Relaxed surfaces of MoP6As7Hg7 (R3)

Miller indices refer to the conventional cell with roughly a = 9.1 Å, c = 21.9 Å. A slab's termination, or an adsorbate's site, needn't be the most stable one. Unless it was free, the lattice is the bulk crystal's, which may come from another functional.

A (0001) slab (28 As, 28 Hg, 4 Mo and 24 P atoms), relaxed in r2SCAN with the first 30 atoms held:
84
Lattice="9.1881 0 0 -0.0047 15.9197 0 0 0 29.4277" pbc="T T F"
Mo 0.01 5.305 12.14
Mo 4.602 13.265 12.14
Hg 1.658 4.339 14.338
Hg 7.521 4.349 14.322
Hg -0.002 7.226 14.328
Hg 2.925 12.309 14.322
Hg 6.249 12.299 14.338
Hg 4.59 15.186 14.328
Hg 9.186 0.013 14.588
Hg 4.59 7.973 14.588
Hg 2.755 1.578 14.715
Hg 6.441 1.599 14.712
Hg 4.582 4.807 14.709
Hg 7.347 9.537 14.715
Hg 1.845 9.559 14.712
Hg 9.174 12.767 14.709
As 8.494 1.92 17.652
As 3.267 6.397 17.654
As 6.598 7.593 17.651
As 3.898 9.88 17.652
As 7.858 14.357 17.654
As 2.002 15.553 17.651
As 9.183 5.302 17.759
As 4.586 13.262 17.759
As 5.189 0.786 17.866
As 2.679 3.064 17.873
As 5.902 4.1 17.862
As 0.593 8.746 17.866
As 7.271 11.023 17.873
As 1.306 12.06 17.862
Hg 1.566 4.902 7.264
As 3.294 1.091 10.272
As 6.599 2.29 10.282
As 3.912 4.544 10.275
As 7.891 9.053 10.279
As 1.998 10.254 10.278
As 8.495 12.504 10.276
As 7.281 5.69 10.442
As 1.301 6.772 10.448
As 4.6 7.952 10.354
As 2.68 13.652 10.447
As 5.894 14.722 10.434
As 0 15.908 10.364
As 0.615 3.43 10.468
As 5.213 11.401 10.45
P 5.269 0.783 11.545
P 2.661 2.986 11.55
P 1.274 12.117 11.55
P 5.879 4.157 11.552
P 3.312 6.407 11.624
P 6.579 7.603 11.629
P 0.675 8.756 11.558
P 3.906 9.835 11.633
P 7.246 10.948 11.553
P 7.896 14.362 11.629
P 1.982 15.566 11.634
P 8.494 1.862 11.651
P 7.248 0.349 18.928
P 1.268 1.5 18.917
P 5.254 6.103 18.923
P 2.65 8.307 18.921
P 5.863 9.457 18.93
P 0.656 14.061 18.929
P 7.913 3.764 19.041
P 1.959 4.975 19.048
P 8.484 7.165 19.038
P 3.319 11.723 19.048
P 6.548 12.936 19.038
P 3.886 15.13 19.059
Mo 4.595 2.655 19.56
Mo 0.002 10.605 19.561
Hg 2.813 1.578 21.614
Hg 6.566 1.913 21.615
Hg 4.276 4.798 21.597
Hg 7.643 9.076 21.58
Hg 1.971 9.804 21.597
Hg 8.617 12.642 21.587
Hg 0.165 0.011 21.989
Hg 0.295 3.487 22.013
Hg 7.298 5.874 21.989
Hg 1.409 6.605 21.998
Hg 4.572 8.045 21.976
Hg 5.32 11.413 21.958
Hg 6.23 14.659 22.02

A (01-15) slab (28 As, 28 Hg, 4 Mo and 24 P atoms), relaxed in r2SCAN with the first 50 atoms held:
84
Lattice="9.1881 0 0 4.5825 15.1992 0 0 0 32.222" pbc="T T F"
As 4.596 4.903 11.804
P 3.896 7.162 12.009
P 9.852 6.167 12.426
As 1.315 3.905 12.481
As 7.28 3.005 12.996
P 6.563 5.246 13.086
Hg 6.249 10.645 13.176
Hg 12.113 10.646 13.156
Hg 9.174 11.235 13.271
As 3.907 1.9 13.362
P 3.325 4.185 13.675
As 0.602 1.014 14.102
As 11.19 15.103 14.478
P 5.871 2.15 14.676
Mo 9.198 3.469 14.673
Hg 11.033 8.437 14.84
Hg 7.347 8.42 14.854
As 7.858 14.06 15.064
P 2.661 1.15 15.236
Hg 4.59 6.993 15.506
Hg 9.186 6.213 15.644
As 4.586 13.156 15.691
P 8.492 0.216 15.896
P 9.843 14.42 16.313
As 10.494 12.158 16.368
As 7.271 11.258 16.883
Hg 7.521 3.7 17.044
P 6.554 13.499 16.973
Hg 1.658 3.699 17.063
Hg 4.582 4.288 17.158
As 3.898 10.153 17.249
P 12.504 12.438 17.563
As 9.781 9.267 17.989
As 6.598 8.157 18.365
P 5.862 10.403 18.563
Mo 9.189 11.722 18.56
Hg 2.755 1.474 18.741
Hg 6.441 1.491 18.727
As 3.267 7.114 18.951
P 11.839 9.403 19.123
Hg 9.186 0.047 19.394
Hg 9.177 14.466 19.531
As 9.183 6.21 19.578
P 8.483 8.469 19.783
P 5.251 7.474 20.201
As 5.902 5.212 20.255
As 2.679 4.312 20.77
P 11.151 6.553 20.861
Hg 7.512 11.953 20.931
Hg 10.837 11.952 20.95
As 5.471 10.654 8.208
As 11.981 13.491 8.172
As 8.432 12.604 8.764
P 4.811 12.674 9.11
P 10.578 12.246 9.373
As 8.417 8.852 9.609
As 11.81 10.224 9.568
P 7.138 10.881 9.788
As 5.152 8.242 10.315
Hg 7.93 0.369 10.603
As 11.157 6.965 10.618
Mo 4.829 10.851 10.773
P 10.323 9.16 11.039
As 7.858 5.801 11.182
P 7.216 8.057 11.445
Hg 7.871 14.086 11.491
Hg 10.811 13.411 11.874
Hg 4.987 13.41 12.168
As 8.291 3.302 21.144
Hg 4.597 12.598 21.086
P 7.887 5.584 21.407
As 5.124 1.896 21.642
P 1.08 3.543 22.363
Mo 4.711 4.363 22.528
Hg 12.034 9.756 22.587
Hg 6.334 9.688 22.651
As 1.8 1.447 22.764
P 6.755 2.874 22.895
Hg 4.382 7.275 22.958
Hg 9.213 8.502 23.17
P 3.826 2.271 23.477
Hg 2.647 5.169 24.313
Hg 6.519 5.582 24.408
Hg 9.241 5.974 25.036

A (10-14) slab (42 As, 42 Hg, 6 Mo and 36 P atoms, net moment 2 μB), relaxed in r2SCAN with the first 60 atoms held:
126
Lattice="15.8817 0 0 5.2495 14.991 0 0 0 29.8937" pbc="T T F"
Hg 14.59 6.752 11.817
Hg 9.274 14.248 11.817
As 8.526 2.881 11.85
As 19.091 10.377 11.85
P 10.895 2.906 12.036
P 5.578 10.402 12.036
Hg 2.224 1.561 12.389
Hg 12.789 9.057 12.389
As 6.014 5 12.692
As 16.58 12.495 12.692
P 8.367 5.078 12.751
P 18.932 12.573 12.751
As 3.241 7.088 13.159
As 13.807 14.584 13.159
P 5.605 7.236 13.301
P 16.17 14.731 13.301
Hg 13.625 4.042 13.483
Hg 8.309 11.538 13.483
P 8.295 1.816 13.957
As 5.94 1.872 13.987
P 18.86 9.311 13.957
As 16.506 9.368 13.987
Hg 0.045 0.019 14.103
Hg 10.611 7.515 14.103
As 3.381 4.013 14.584
As 13.947 11.509 14.584
Hg 13.341 1.552 15.105
Mo 5.902 4.185 15.148
Hg 11.177 4.566 15.128
Hg 8.025 9.048 15.105
Mo 16.468 11.681 15.148
Hg 5.861 12.062 15.128
As 16.511 6.085 15.186
As 11.194 13.58 15.186
P 2.994 6.204 15.354
P 13.559 13.699 15.354
As 3.27 0.705 15.725
As 13.836 8.201 15.725
P 5.626 0.778 16.048
P 16.192 8.273 16.048
As 16.427 2.858 16.41
Hg 8.532 4.018 16.385
Hg 6.609 6.73 16.377
As 11.111 10.354 16.41
Hg 19.097 11.513 16.385
Hg 17.175 14.225 16.377
P 2.914 2.883 16.596
P 13.479 10.379 16.596
Hg 10.125 1.538 16.949
Hg 4.809 9.034 16.949
As 13.915 4.977 17.253
P 16.268 5.055 17.311
As 8.599 12.472 17.253
P 10.952 12.55 17.311
As 11.142 7.065 17.719
As 5.826 14.561 17.719
P 13.506 7.213 17.862
P 8.19 14.709 17.862
Hg 5.644 4.019 18.044
Hg 16.21 11.515 18.044
As 13.936 4.693 7.734
As 8.519 12.217 7.687
As 1.16 2.907 7.949
As 11.861 10.544 8.059
As 11.318 6.946 8.689
As 5.879 14.411 8.653
P 15.982 4.84 8.769
P 10.534 12.314 8.759
P 8.224 14.086 8.943
P 13.656 6.589 8.956
Hg 3.382 2.927 9.358
As 14.011 1.947 9.486
As 8.708 9.47 9.477
P 11.054 9.108 9.595
P 16.322 1.536 9.659
As 11.472 3.966 10.002
As 6.088 11.415 9.967
Hg 12.199 14.391 10.088
Hg 2.809 5.696 10.28
Hg 13.67 11.808 10.327
Mo 8.671 11.971 10.329
Mo 14.083 4.457 10.353
Hg 15.495 9.384 10.488
Hg 5.571 1.832 10.58
As 8.588 6.091 10.624
As 19.104 13.57 10.624
P 10.948 6.096 10.825
P 5.581 13.543 10.784
As 11.231 0.729 11.17
As 5.923 8.227 11.171
P 13.579 0.777 11.504
P 8.279 8.29 11.497
Hg 10.937 11.25 11.88
Hg 16.372 3.895 11.954
As 8.497 9.29 18.438
P 16.297 1.801 18.515
P 10.844 9.272 18.497
As 13.985 2.067 18.616
Hg 7.959 0.148 18.716
Hg 2.717 7.589 18.735
As 5.792 11.538 18.905
As 11.41 4.028 19.268
As 8.36 5.59 19.527
Hg 5.28 1.392 19.716
Hg 3.18 4.489 19.736
Mo 8.297 11.441 19.658
Hg 13.893 12.227 19.701
As 18.912 13.374 19.689
Mo 13.933 4.325 19.825
P 10.6 6.132 19.836
Hg 15.639 9.073 19.772
P 5.354 13.632 19.831
P 13.403 0.507 20.239
Hg 16.348 6.044 20.162
P 7.973 7.693 20.191
Hg 11.025 12.164 20.347
As 5.836 8.271 20.528
P 6.412 10.497 20.814
Hg 8.426 14.013 20.968
Hg 13.374 6.796 21.2
Hg 2.536 1.861 21.327
P 12.215 3.48 21.342
Hg 12.649 9.62 21.395
As 11.748 1.225 21.453
Hg 15.806 3.138 21.549
Hg 9.474 9.712 21.703
